Relaxed structures: P61 In2Se3(10-10) on Pm-3m BaSnO3(110)

1 cell of In2Se3(10-10) on 6 of BaSnO3(110), with [1-210] along [1-11]; the film is strained by +4.6% and −0.9% in the plane and −0.9% along its normal. The learned potential PET-MAD placed the film on the substrate, for up to three pairs of terminations. DFT then relaxed up to 6 Å on each side of the interface, with the rest of the substrate held and the rest of the film rigid, and the same atoms of each slab alone.

The interface (42 Ba, 48 In, 126 O, 72 Se and 42 Sn atoms), relaxed in r2SCAN+rVV10:
330
Lattice="4.1233 5.8312 0 -16.4931 11.6624 0 0 0 60.48" pbc="T T F"
O -6.184 4.47 7.826
O -2.061 4.471 7.826
O 2.063 4.471 7.826
O -14.43 10.302 7.826
O -10.307 10.302 7.826
O -6.184 10.302 7.826
Ba -4.122 5.684 8.834
Ba 0.001 5.684 8.834
Ba -12.369 11.515 8.834
Ba -8.245 11.515 8.834
Ba -4.122 11.515 8.834
Ba -12.369 17.346 8.834
O 0.001 2.621 8.978
O -8.245 8.452 8.978
O -4.122 8.452 8.978
O 0.001 8.452 8.978
O -12.369 14.284 8.978
O -8.245 14.284 8.978
Sn -2.06 2.974 9.075
Sn 2.063 2.974 9.075
Sn -10.307 8.805 9.075
Sn -6.183 8.805 9.075
Sn -2.06 8.805 9.075
Sn -10.307 14.636 9.075
O -6.185 7.135 10.273
O -2.061 7.136 10.273
O 2.062 7.136 10.273
O -14.431 12.967 10.273
O -10.308 12.967 10.273
O -6.185 12.967 10.273
O -2.065 4.23 10.646
O 2.058 4.23 10.646
O -10.312 10.061 10.646
O -6.188 10.061 10.646
O -2.065 10.061 10.646
O -10.312 15.892 10.646
O -0.001 0.017 11.905
O -8.247 5.848 11.905
Sn -6.185 5.826 11.909
O -4.124 5.848 11.905
Sn -2.062 5.826 11.909
O -0.001 5.848 11.905
Sn 2.061 5.826 11.909
Sn -14.432 11.657 11.909
O -12.37 11.679 11.905
Sn -10.309 11.657 11.909
O -8.247 11.679 11.905
Sn -6.185 11.657 11.909
Ba -0.003 2.889 11.956
Ba -8.249 8.72 11.956
Ba -4.126 8.72 11.956
Ba -0.002 8.72 11.956
Ba -12.372 14.551 11.956
Ba -8.249 14.551 11.956
O -2.062 1.458 13.378
O -6.185 4.373 13.378
O -2.062 4.373 13.378
O 2.062 4.373 13.378
O -10.308 7.289 13.378
O -6.185 7.289 13.378
O -2.062 7.289 13.378
O -14.431 10.205 13.378
O -10.308 10.205 13.378
O -6.185 10.205 13.378
O -14.431 13.12 13.378
O -10.308 13.12 13.378
Ba 0 0 14.836
O -4.123 2.916 14.836
Sn -2.062 2.916 14.836
O 0 2.916 14.836
Sn 2.062 2.916 14.836
Ba -8.246 5.831 14.836
Ba -4.123 5.831 14.836
Ba 0 5.831 14.836
O -12.37 8.747 14.836
Sn -10.308 8.747 14.836
O -8.246 8.747 14.836
Sn -6.185 8.747 14.836
O -4.123 8.747 14.836
Sn -2.062 8.747 14.836
Ba -12.37 11.662 14.836
Ba -8.246 11.662 14.836
O -12.37 14.578 14.836
Sn -10.308 14.578 14.836
O -2.062 1.458 16.294
O -6.185 4.373 16.294
O -2.062 4.373 16.294
O 2.062 4.373 16.294
O -10.308 7.289 16.294
O -6.185 7.289 16.294
O -2.062 7.289 16.294
O -14.431 10.205 16.294
O -10.308 10.205 16.294
O -6.185 10.205 16.294
O -14.431 13.12 16.294
O -10.308 13.12 16.294
O 0 0 17.751
Ba -4.123 2.916 17.751
Ba 0 2.916 17.751
O -8.246 5.831 17.751
Sn -6.185 5.831 17.751
O -4.123 5.831 17.751
Sn -2.062 5.831 17.751
O 0 5.831 17.751
Sn 2.062 5.831 17.751
Ba -12.37 8.747 17.751
Ba -8.246 8.747 17.751
Ba -4.123 8.747 17.751
Sn -14.431 11.662 17.751
O -12.37 11.662 17.751
Sn -10.308 11.662 17.751
O -8.246 11.662 17.751
Sn -6.185 11.662 17.751
Ba -12.37 14.578 17.751
O -2.062 1.458 19.209
O -6.185 4.373 19.209
O -2.062 4.373 19.209
O 2.062 4.373 19.209
O -10.308 7.289 19.209
O -6.185 7.289 19.209
O -2.062 7.289 19.209
O -14.431 10.205 19.209
O -10.308 10.205 19.209
O -6.185 10.205 19.209
O -14.431 13.12 19.209
O -10.308 13.12 19.209
Ba 0 0 20.667
O -4.123 2.916 20.667
Sn -2.062 2.916 20.667
O 0 2.916 20.667
Sn 2.062 2.916 20.667
Ba -8.246 5.831 20.667
Ba -4.123 5.831 20.667
Ba 0 5.831 20.667
O -12.37 8.747 20.667
Sn -10.308 8.747 20.667
O -8.246 8.747 20.667
Sn -6.185 8.747 20.667
O -4.123 8.747 20.667
Sn -2.062 8.747 20.667
Ba -12.37 11.662 20.667
Ba -8.246 11.662 20.667
O -12.37 14.578 20.667
Sn -10.308 14.578 20.667
O -2.062 1.458 22.125
O -6.185 4.373 22.125
O -2.062 4.373 22.125
O 2.062 4.373 22.125
O -10.308 7.289 22.125
O -6.185 7.289 22.125
O -2.062 7.289 22.125
O -14.431 10.205 22.125
O -10.308 10.205 22.125
O -6.185 10.205 22.125
O -14.431 13.12 22.125
O -10.308 13.12 22.125
Ba -8.236 8.757 23.524
Ba -12.393 14.571 23.538
Ba -0.031 2.9 23.602
Sn -6.173 5.822 23.561
O -4.125 5.841 23.599
Sn -2.041 5.812 23.624
O -0.013 5.797 23.585
Sn 2.054 5.816 23.572
O -8.259 5.888 23.574
Ba -4.061 8.714 23.552
O -16.474 11.677 23.572
Sn -14.438 11.668 23.59
O -12.356 11.656 23.582
Sn -10.31 11.666 23.59
O -8.252 11.683 23.576
Sn -6.198 11.67 23.562
Ba -8.264 14.58 23.552
Ba 0.001 8.684 23.653
O 2.148 4.226 24.834
O -10.296 15.932 24.931
O -10.305 10.158 24.975
O -6.212 10.216 24.968
O -2.102 10.182 24.956
O -2.09 4.337 25.108
O -6.182 7.231 25.136
O 1.996 7.171 25.068
O -2.071 7.267 25.122
O -14.375 12.97 25.19
O -10.258 12.95 25.244
O -6.212 13.005 25.201
O -8.239 8.665 26.334
O 0.097 2.723 26.424
Sn 2.089 3.006 26.432
Ba -8.216 5.823 26.372
Ba -4.021 5.844 26.421
O -4.161 8.702 26.352
Sn -10.309 8.778 26.423
Sn -6.195 8.82 26.392
O -8.25 14.445 26.425
Sn -10.329 14.608 26.435
Ba 4.048 5.776 26.535
O -12.345 14.295 26.466
Sn -2.036 2.833 26.612
Sn -2.119 8.915 26.583
Ba -12.416 11.583 26.551
O -0.155 8.622 26.665
Ba -8.249 11.571 26.653
Ba 0.013 5.784 26.772
O 2.061 4.514 27.651
O -6.081 4.911 27.658
O -10.396 16.038 27.783
O -10.307 10.087 27.899
O -6.164 10.132 27.878
O -2.174 4.838 28.101
Se -8.767 6.991 29.302
Se -2.803 3.811 29.445
Se -3.007 8.373 29.424
Se -8.688 13.352 29.468
In -5.437 4.485 29.605
In -4.933 10.21 29.572
Se -0.401 0.576 29.726
In -11.303 9.668 29.71
In -14.858 10.648 29.824
Se -12.616 11.873 29.904
Se 0.036 6.788 30.988
Se -5.356 6.567 31.113
Se 0.785 3.136 31.341
In -1.378 4.684 31.527
In 2.51 5.074 31.516
In -7.804 8.021 31.505
In -8.302 11.832 31.51
Se -11.817 14.831 31.557
Se -6.218 10.154 31.8
Se -9.893 9.8 31.876
Se -2.4 8.962 33.142
In 0.282 7.76 33.403
Se -13.559 11.735 33.396
In 0.737 1.603 33.47
In -5.559 5.514 33.477
Se -8.106 13.542 33.513
Se -2.846 4.332 33.613
In -10.298 15.084 33.602
Se -8.09 6.784 33.779
Se 2.647 6.196 33.868
Se -6.406 10.681 35.391
Se -0.759 6.538 35.542
Se 1.532 2.876 35.551
In -6.958 8.188 35.637
In -2.82 8.209 35.557
Se -10.608 10.569 35.587
Se -4.849 6.578 35.787
In -8.806 12.436 35.803
In -12.819 12.603 35.764
Se -10.945 14.385 36.014
Se -2.087 3.616 37.216
Se 2.78 5.7 37.432
Se -2.833 9.918 37.472
In 0.257 1.973 37.627
In 0.663 7.291 37.601
In -10.36 9.208 37.747
In -5.46 11.361 37.72
Se -8.143 7.742 37.921
Se -13.99 11.644 37.88
Se -7.807 13.023 38.13
Se -4.438 6.138 39.335
In -1.884 4.78 39.533
In -3.371 8.496 39.582
Se -11.505 14.641 39.559
In 2.757 4.418 39.711
Se -0.721 7.095 39.753
Se -5.927 9.868 39.795
Se -10.092 10.803 39.798
In -12.369 12.185 39.794
Se 0.571 3.097 39.952
Se -8.467 7.766 41.57
Se -2.821 3.622 41.722
In -4.882 5.294 41.736
Se 3.594 5.791 41.731
In -4.897 11.104 41.816
Se -8.546 13.485 41.766
In -10.758 15.519 41.944
In -10.868 9.52 41.983
Se -2.787 9.494 41.966
Se -13.006 11.469 42.194
Se -0.025 6.531 43.395
Se 0.719 2.785 43.611
Se -4.894 7.002 43.651
In -1.399 4.375 43.78
In 2.318 4.889 43.806
In -7.522 8.445 43.899
In -8.298 12.124 43.926
Se -6.082 10.658 44.101
Se -11.929 14.559 44.059
Se -9.868 10.108 44.309
Se -2.377 9.054 45.514
In 0.178 7.695 45.712
Se -13.567 11.725 45.739
In -5.432 5.581 45.761
In 0.696 1.502 45.89
Se -2.783 4.179 45.932
Se -7.989 6.952 45.974
Se -8.03 13.719 45.978
In -10.307 15.1 45.974
Se 2.632 6.012 46.131
Se -6.482 10.67 47.791
Se 1.616 2.904 47.852
Se -0.684 6.575 47.916
In -2.809 8.202 47.896
In -7.027 8.169 48.043
Se -10.687 10.579 47.993
Se -4.863 6.589 48.15
In -12.777 12.579 48.097
In -8.796 12.38 48.164
Se -10.931 14.395 48.39
Se -1.867 3.687 49.323
Se 2.875 5.739 49.663
In 0.334 2.024 49.936
In 0.797 7.475 49.872
Se -2.815 9.799 49.854
In -10.433 9.257 50.219
In -5.649 11.339 50.197
Se -8.26 7.697 50.287
Se -13.949 11.826 50.322
Se -7.888 13.023 50.517
In -1.661 5.14 51.501
In -4.019 8.253 51.54
In 2.741 4.183 51.688
In -11.916 12.493 51.744
Se -0.321 7.251 52.097
Se -4.051 5.812 52.207
Se 0.429 3.24 52.28
Se -5.845 9.855 52.274
Se -10.309 10.696 52.355
Se -11.674 14.847 52.679

The strained slab of P61 In2Se3(10-10) alone (48 In and 72 Se atoms), relaxed in r2SCAN+rVV10:
120
Lattice="4.1233 5.8312 0 -16.4931 11.6624 0 0 0 38.4" pbc="T T F"
Se -3.273 9.823 7.215
Se -12.366 10.733 7.501
Se -2.967 3.715 7.702
Se -8.175 8.047 7.685
Se -7.522 12.491 7.744
Se -12.523 17.024 8.03
In -5.213 4.742 8.23
In -5.029 11.444 8.2
In -10.61 9.055 8.357
In -10.386 15.801 8.595
Se -0.015 6.466 9.462
Se 0.758 2.754 9.734
In -1.5 4.283 9.742
Se -4.838 6.811 9.72
In 2.206 4.976 9.846
Se -10.807 13.676 9.979
In -7.207 8.386 10.113
In -8.285 11.926 10.185
Se -5.837 10.557 10.526
Se -9.696 9.827 10.684
Se -2.251 8.889 11.615
In 0.28 7.577 11.831
Se -13.518 11.534 11.818
In -5.288 5.428 11.895
In 0.752 1.396 11.973
Se -2.675 4.066 12.041
Se -7.812 6.783 12.092
In -9.964 14.827 12.132
Se 2.71 5.87 12.247
Se -7.67 13.502 12.22
Se -6.266 10.497 13.871
Se 1.672 2.692 14.032
Se -0.619 6.354 14.023
In -2.681 8.025 14.037
In -6.819 8.004 14.117
Se -10.468 10.385 14.067
In -12.68 12.419 14.245
Se -4.709 6.394 14.268
In -8.667 12.252 14.284
Se -10.805 14.201 14.495
Se -1.947 3.432 15.696
Se 2.92 5.516 15.912
Se -2.693 9.734 15.952
In 0.397 1.789 16.107
In 0.803 7.107 16.081
In -10.22 9.024 16.227
In -5.321 11.177 16.2
Se -8.004 7.558 16.401
Se -13.851 11.46 16.36
Se -7.667 12.839 16.61
Se -4.299 5.955 17.815
In -1.744 4.596 18.013
Se -11.366 14.457 18.04
In -3.231 8.312 18.062
In 2.897 4.234 18.191
Se -0.581 6.911 18.233
Se -5.787 9.684 18.275
Se -9.952 10.619 18.279
In -12.229 12.001 18.275
Se 0.711 2.913 18.433
Se -8.328 7.582 20.051
Se -2.681 3.438 20.202
In -4.742 5.11 20.217
Se 3.734 5.608 20.211
Se -8.406 13.301 20.247
In -4.757 10.92 20.296
Se -2.648 9.31 20.447
In -10.618 15.335 20.424
In -10.728 9.336 20.463
Se -12.867 11.286 20.674
Se 0.114 6.348 21.876
Se 0.859 2.601 22.092
Se -4.755 6.818 22.131
In -1.259 4.191 22.26
In 2.458 4.705 22.287
In -7.382 8.261 22.379
In -8.158 11.94 22.406
Se -11.789 14.376 22.54
Se -5.942 10.474 22.581
Se -9.729 9.924 22.79
Se -2.237 8.87 23.994
In -5.293 5.397 24.242
In 0.318 7.511 24.192
Se -13.427 11.542 24.219
In 0.836 1.318 24.37
Se -2.643 3.995 24.413
Se -7.849 6.768 24.455
Se -7.89 13.535 24.458
In -10.167 14.916 24.454
Se 2.772 5.829 24.612
Se 1.755 2.72 26.332
Se -6.342 10.486 26.271
Se -0.545 6.391 26.396
In -2.669 8.018 26.376
In -6.888 7.986 26.524
Se -10.547 10.395 26.473
Se -4.723 6.405 26.63
In -8.656 12.196 26.644
In -12.638 12.395 26.578
Se -10.791 14.211 26.87
Se -1.727 3.503 27.803
Se 3.015 5.555 28.143
Se -2.675 9.615 28.334
In 0.474 1.84 28.416
In 0.937 7.292 28.353
In -10.294 9.073 28.699
In -5.509 11.155 28.677
Se -8.12 7.514 28.768
Se -13.809 11.642 28.802
Se -7.748 12.839 28.998
In -1.521 4.956 29.981
In -3.879 8.069 30.02
In -11.777 12.309 30.224
In -13.612 15.662 30.168
Se -0.182 7.067 30.577
Se -3.911 5.628 30.687
Se 0.569 3.056 30.76
Se -5.706 9.671 30.755
Se -10.17 10.512 30.835
Se -11.534 14.664 31.159

The interface (42 Ba, 48 In, 126 O, 72 Se and 42 Sn atoms), relaxed in r2SCAN+rVV10:
330
Lattice="4.1233 5.8312 0 -16.4931 11.6624 0 0 0 60.48" pbc="T T F"
O -6.184 4.47 6.972
O -2.061 4.471 6.972
O 2.063 4.471 6.972
O -14.43 10.302 6.972
O -10.307 10.302 6.972
O -6.184 10.302 6.972
Ba -4.122 5.684 7.98
Ba 0.001 5.684 7.98
Ba -12.369 11.515 7.98
Ba -8.245 11.515 7.98
Ba -4.122 11.515 7.98
Ba -12.369 17.346 7.98
O 0.001 2.621 8.124
O -8.245 8.452 8.124
O -4.122 8.452 8.124
O 0.001 8.452 8.124
O -12.369 14.284 8.124
O -8.245 14.284 8.124
Sn -2.06 2.974 8.221
Sn 2.063 2.974 8.221
Sn -10.307 8.805 8.221
Sn -6.183 8.805 8.221
Sn -2.06 8.805 8.221
Sn -10.307 14.636 8.221
O -6.185 7.135 9.419
O -2.061 7.136 9.419
O 2.062 7.136 9.419
O -14.431 12.967 9.419
O -10.308 12.967 9.419
O -6.185 12.967 9.419
O -2.065 4.23 9.792
O 2.058 4.23 9.792
O -10.312 10.061 9.792
O -6.188 10.061 9.792
O -2.065 10.061 9.792
O -10.312 15.892 9.792
O -0.001 0.017 11.051
Ba -0.003 2.889 11.101
O -8.247 5.848 11.051
Sn -6.185 5.826 11.055
O -4.124 5.848 11.051
Sn -2.062 5.826 11.055
O -0.001 5.848 11.051
Sn 2.061 5.826 11.055
Ba -8.249 8.72 11.101
Ba -4.126 8.72 11.101
Ba -0.002 8.72 11.101
Sn -14.432 11.657 11.055
O -12.37 11.679 11.051
Sn -10.309 11.657 11.055
O -8.247 11.679 11.051
Sn -6.185 11.657 11.055
Ba -12.372 14.551 11.101
Ba -8.249 14.551 11.101
O -2.062 1.458 12.524
O -6.185 4.373 12.524
O -2.062 4.373 12.524
O 2.062 4.373 12.524
O -10.308 7.289 12.524
O -6.185 7.289 12.524
O -2.062 7.289 12.524
O -14.431 10.205 12.524
O -10.308 10.205 12.524
O -6.185 10.205 12.524
O -14.431 13.12 12.524
O -10.308 13.12 12.524
Ba 0 0 13.982
O -4.123 2.916 13.982
Sn -2.062 2.916 13.982
O 0 2.916 13.982
Sn 2.062 2.916 13.982
Ba -8.246 5.831 13.982
Ba -4.123 5.831 13.982
Ba 0 5.831 13.982
O -12.37 8.747 13.982
Sn -10.308 8.747 13.982
O -8.246 8.747 13.982
Sn -6.185 8.747 13.982
O -4.123 8.747 13.982
Sn -2.062 8.747 13.982
Ba -12.37 11.662 13.982
Ba -8.246 11.662 13.982
O -12.37 14.578 13.982
Sn -10.308 14.578 13.982
O -2.062 1.458 15.439
O -6.185 4.373 15.439
O -2.062 4.373 15.439
O 2.062 4.373 15.439
O -10.308 7.289 15.439
O -6.185 7.289 15.439
O -2.062 7.289 15.439
O -14.431 10.205 15.439
O -10.308 10.205 15.439
O -6.185 10.205 15.439
O -14.431 13.12 15.439
O -10.308 13.12 15.439
O 0 0 16.897
Ba -4.123 2.916 16.897
Ba 0 2.916 16.897
O -8.246 5.831 16.897
Sn -6.185 5.831 16.897
O -4.123 5.831 16.897
Sn -2.062 5.831 16.897
O 0 5.831 16.897
Sn 2.062 5.831 16.897
Ba -12.37 8.747 16.897
Ba -8.246 8.747 16.897
Ba -4.123 8.747 16.897
Sn -14.431 11.662 16.897
O -12.37 11.662 16.897
Sn -10.308 11.662 16.897
O -8.246 11.662 16.897
Sn -6.185 11.662 16.897
Ba -12.37 14.578 16.897
O -2.062 1.458 18.355
O -6.185 4.373 18.355
O -2.062 4.373 18.355
O 2.062 4.373 18.355
O -10.308 7.289 18.355
O -6.185 7.289 18.355
O -2.062 7.289 18.355
O -14.431 10.205 18.355
O -10.308 10.205 18.355
O -6.185 10.205 18.355
O -14.431 13.12 18.355
O -10.308 13.12 18.355
Ba 0 0 19.813
O -4.123 2.916 19.813
Sn -2.062 2.916 19.813
O 0 2.916 19.813
Sn 2.062 2.916 19.813
Ba -8.246 5.831 19.813
Ba -4.123 5.831 19.813
Ba 0 5.831 19.813
O -12.37 8.747 19.813
Sn -10.308 8.747 19.813
O -8.246 8.747 19.813
Sn -6.185 8.747 19.813
O -4.123 8.747 19.813
Sn -2.062 8.747 19.813
Ba -12.37 11.662 19.813
Ba -8.246 11.662 19.813
O -12.37 14.578 19.813
Sn -10.308 14.578 19.813
O -2.062 1.458 21.271
O -6.185 4.373 21.271
O -2.062 4.373 21.271
O 2.062 4.373 21.271
O -10.308 7.289 21.271
O -6.185 7.289 21.271
O -2.062 7.289 21.271
O -14.431 10.205 21.271
O -10.308 10.205 21.271
O -6.185 10.205 21.271
O -14.431 13.12 21.271
O -10.308 13.12 21.271
O -0.001 0.001 22.723
Ba -4.142 2.94 22.689
Ba -0.038 2.921 22.664
O -4.137 5.839 22.653
Sn 2.026 5.845 22.71
O -8.25 5.887 22.688
O -0.025 5.881 22.711
Ba -8.23 8.693 22.698
Ba -4.125 8.722 22.705
Sn -14.415 11.643 22.712
Sn -10.278 11.645 22.741
O -12.34 11.665 22.743
O -8.247 11.656 22.707
Ba -8.235 14.513 22.713
Ba -12.355 14.565 22.654
Sn -6.19 5.829 22.788
Sn -2.104 5.847 22.755
Sn -6.166 11.632 22.761
O -2.012 4.25 23.997
O 1.983 4.31 24.041
O -6.231 10.017 23.971
O -2.097 10.022 23.957
O -10.229 15.907 24.018
O -10.314 10.165 24.231
O 2.061 7.168 24.327
O -14.382 12.933 24.342
O -10.272 12.987 24.336
O -6.104 7.104 24.442
O -2.14 7.127 24.427
O -6.299 12.915 24.4
O -12.393 14.55 25.329
O 0.015 2.671 25.526
Sn 2.043 2.94 25.498
O -0.008 8.533 25.538
Ba -12.409 17.399 25.511
Sn -2.091 2.984 25.556
O -8.261 8.461 25.592
Sn -10.295 8.686 25.609
Sn -6.181 8.8 25.555
Sn -2.056 8.85 25.559
Ba -12.311 11.559 25.626
Sn -10.314 14.612 25.587
Ba -0.06 5.721 25.669
O -8.252 14.381 25.698
O -4.121 8.62 25.772
Ba -8.298 11.511 25.962
Ba -4.066 5.803 26.362
Ba -4.12 11.499 26.47
O -14.358 10.469 26.697
O -6.305 10.266 26.831
O 2.072 4.327 26.881
O -6.105 4.444 26.88
O -2.016 4.404 26.863
O -10.239 9.775 27.271
Se -11.544 13.753 28.033
Se 0.059 0.44 28.661
In -10.528 16.097 28.735
Se 0.355 6.66 28.76
In 2 4.742 28.922
In -9.91 9.209 29.324
Se -8.229 7.288 29.542
Se -8.754 11.557 29.85
Se -3.612 7.36 30.011
Se -12.516 10.129 30.126
Se -2.12 3.436 30.181
In -11.248 12.396 30.195
In -1.514 5.966 30.369
Se -14.091 14.549 30.581
In 0.009 2.062 30.745
Se -5.357 10.097 31.997
Se -5.359 4.479 32.141
In -8.75 6.758 32.112
Se -10.79 14.039 32.143
Se 3.26 6.13 32.329
In -3.052 8.361 32.337
Se -10.686 8.478 32.277
In -8.471 12.623 32.299
In -3.276 2.672 32.448
Se -0.764 6.525 32.781
Se -13.717 11.338 33.84
Se 2.032 3.423 34.056
Se -8.848 10.867 34.096
In -12.344 13.495 34.225
In 0.433 1.318 34.251
In -6.22 9.424 34.344
In -5.444 5.746 34.371
Se -1.813 3.31 34.504
Se -7.66 7.212 34.545
Se -3.874 7.762 34.754
Se -11.365 8.816 35.959
Se -0.175 6.144 36.183
In -13.92 10.174 36.157
In -8.31 12.289 36.206
In 2.055 4.705 36.335
In -3.435 2.769 36.419
Se -5.712 4.151 36.422
Se -5.753 10.917 36.419
Se -10.959 13.69 36.377
Se 0.119 0.195 36.576
Se -7.336 7.188 38.195
Se -12.983 11.332 38.346
Se 1.219 3.331 38.355
Se -3.134 7.301 38.391
In -10.922 9.66 38.36
In -6.784 9.682 38.44
In -0.923 5.266 38.568
In -4.936 5.434 38.607
Se -8.893 11.291 38.591
Se -2.797 3.484 38.818
Se -11.655 14.254 40.02
Se -0.03 0.507 40.236
Se -10.909 7.952 40.275
In 2.494 4.234 40.43
In -14.405 10.579 40.404
In -8.282 6.509 40.523
In -3.382 8.662 40.55
Se 0.248 6.226 40.684
Se -5.599 10.127 40.725
Se -5.935 4.846 40.933
Se -9.304 11.731 42.138
In -11.858 13.09 42.336
Se -2.237 3.228 42.363
In -10.371 9.373 42.385
In -0.006 1.79 42.514
In -1.373 5.685 42.598
Se -3.65 7.066 42.602
Se -7.815 8.002 42.599
Se -13.021 10.775 42.556
Se 2.18 3.11 42.756
Se -5.275 10.104 44.374
Se 3.28 6.247 44.534
In -8.86 12.576 44.54
Se -10.921 14.247 44.525
Se -5.196 4.385 44.57
In -8.845 6.766 44.619
In -2.984 2.351 44.747
In -2.874 8.349 44.786
Se -10.955 8.376 44.77
Se -0.735 6.4 44.997
Se -13.717 11.338 46.199
Se 2.032 3.423 46.415
Se -8.848 10.867 46.454
In 0.433 1.318 46.61
In -12.344 13.495 46.583
In -5.444 5.746 46.73
In -6.22 9.424 46.703
Se -1.813 3.31 46.863
Se -7.66 7.212 46.904
Se -3.874 7.762 47.113
Se -0.181 6.052 48.396
Se -11.301 8.714 48.355
In -8.703 12.47 48.495
In -13.714 10.259 48.584
In -3.464 2.658 48.73
In 2.172 4.686 48.707
Se -5.571 10.925 48.68
Se -5.652 4.174 48.818
Se -11.04 13.848 48.751
Se 0.098 0.345 48.963
Se -7.043 7.254 50.195
In -0.651 4.622 50.538
In -6.923 9.81 50.493
In -11.039 9.572 50.835
Se -8.976 11.308 50.823
Se 1.56 3.556 50.95
In -4.795 5.608 50.879
Se -13.143 11.018 50.94
Se -2.675 7.087 51.088
Se -2.847 3.448 51.151
In -8.491 6.675 52.246
In -3.41 9.155 52.201
Se -5.649 10.174 52.794
Se -10.301 8.253 52.961
Se -6.107 5.219 53.151

The strained slab of P61 In2Se3(10-10) alone (48 In and 72 Se atoms), relaxed in r2SCAN+rVV10:
120
Lattice="4.1233 5.8312 0 -16.4931 11.6624 0 0 0 40.32" pbc="T T F"
Se -11.307 13.909 7.377
Se -0.018 0.451 7.65
In -10.767 16.169 8.302
Se 0.48 5.738 8.492
Se -8.497 7.501 9.64
Se -9.127 11.559 9.677
In -11.627 12.847 9.66
In 0.062 1.871 9.759
Se -12.773 10.488 9.802
Se -2.196 3.206 9.973
Se -3.69 7.08 9.993
In -1.519 5.806 10.06
In -10.281 9.267 10.121
Se -14.123 14.253 10.529
In 1.712 5.088 10.621
Se 3.953 5.876 11.694
Se -5.553 10.027 11.789
Se -5.446 4.191 11.981
In -8.964 6.725 12.021
Se -10.954 14.04 11.968
In -3.422 8.408 12.108
In -8.848 12.485 12.066
In -3.334 2.548 12.217
Se -0.166 5.965 12.378
Se -11.036 8.33 12.479
Se -13.789 11.164 13.635
Se 1.96 3.249 13.852
Se -8.92 10.693 13.891
In 0.36 1.144 14.046
In -12.416 13.32 14.02
In -6.292 9.25 14.139
In -5.516 5.572 14.166
Se -1.886 3.136 14.3
Se -7.732 7.038 14.341
Se -3.946 7.588 14.55
Se -11.438 8.641 15.754
Se -0.247 5.97 15.979
In -13.992 10 15.952
In -8.382 12.115 16.002
In 1.983 4.531 16.13
In -3.507 2.595 16.214
Se -1.661 9.808 16.218
Se -5.826 10.743 16.215
Se -11.032 13.516 16.172
Se -16.447 11.683 16.372
Se -7.409 7.014 17.99
Se -13.055 11.158 18.141
Se 1.146 3.157 18.15
Se -3.206 7.126 18.186
In -10.994 9.486 18.156
In -6.856 9.507 18.235
In -0.995 5.092 18.363
In -5.008 5.26 18.402
Se -8.965 11.117 18.386
Se -2.869 3.31 18.613
Se -11.727 14.08 19.815
Se -0.102 0.333 20.031
Se -10.982 7.778 20.07
In 2.422 4.06 20.226
In -14.477 10.405 20.199
In -8.354 6.335 20.319
In -3.454 8.487 20.346
Se 0.176 6.052 20.479
Se -5.671 9.953 20.52
Se -6.008 4.672 20.729
Se -9.376 11.557 21.934
In -11.931 12.916 22.131
Se -2.309 3.054 22.158
In -10.444 9.199 22.181
In -0.079 1.615 22.309
In -1.446 5.511 22.393
Se -3.723 6.892 22.397
Se -7.887 7.827 22.394
Se -13.093 10.6 22.352
Se -14.385 14.599 22.551
Se -5.347 9.93 24.169
Se 3.208 6.073 24.329
In -8.932 12.402 24.335
Se -10.994 14.073 24.32
Se -5.268 4.211 24.365
In -8.918 6.592 24.415
In -3.057 2.176 24.542
Se -11.027 8.201 24.565
In -2.946 8.175 24.581
Se -0.808 6.226 24.792
Se -13.789 11.164 25.994
Se 1.96 3.249 26.21
Se -8.92 10.693 26.25
In 0.36 1.144 26.405
In -12.416 13.32 26.379
In -5.516 5.572 26.525
In -6.292 9.25 26.498
Se -1.886 3.136 26.658
Se -7.732 7.038 26.699
Se -3.946 7.588 26.908
Se -0.253 5.878 28.191
Se -11.373 8.54 28.15
In -8.775 12.296 28.29
In -13.786 10.085 28.379
In 2.1 4.512 28.502
In 0.587 8.315 28.526
Se -5.643 10.751 28.475
Se -11.112 13.673 28.547
Se -1.601 9.831 28.613
Se 0.025 0.171 28.759
Se -7.115 7.08 29.99
In -0.723 4.448 30.333
In -6.996 9.636 30.288
In -11.112 9.398 30.63
Se -9.048 11.134 30.618
Se 1.487 3.382 30.745
In -4.867 5.434 30.674
Se -13.215 10.844 30.736
Se -2.92 3.274 30.947
Se -2.747 6.913 30.884
In -8.563 6.501 32.042
In -3.483 8.981 31.996
Se -5.721 10 32.589
Se -10.373 8.079 32.757
Se -6.179 5.045 32.946
